Relaxed surfaces of OB6S6 (P-3m1)

Miller indices refer to the conventional cell with roughly a = 3.1 Å, c = 21.9 Å. A slab's termination, or an adsorbate's site, needn't be the most stable one. Unless it was free, the lattice is the bulk crystal's, which may come from another functional.

A (0001) slab (6 B, 1 O and 6 S atoms), relaxed in r2SCAN+rVV10:
13
Lattice="3.0593 0 0 -1.5297 2.6494 0 0 0 31.7505" pbc="T T F"
S 1.53 0.883 6.798
B 0 0 7.63
B 0 0 9.328
S 0 1.766 10.16
S 1.53 0.883 13.65
B 0 0 14.518
O 0 0 15.875
B 0 0 17.233
S 0 1.766 18.101
S 1.53 0.883 21.59
B 0 0 22.422
B 0 0 24.12
S 0 1.766 24.952
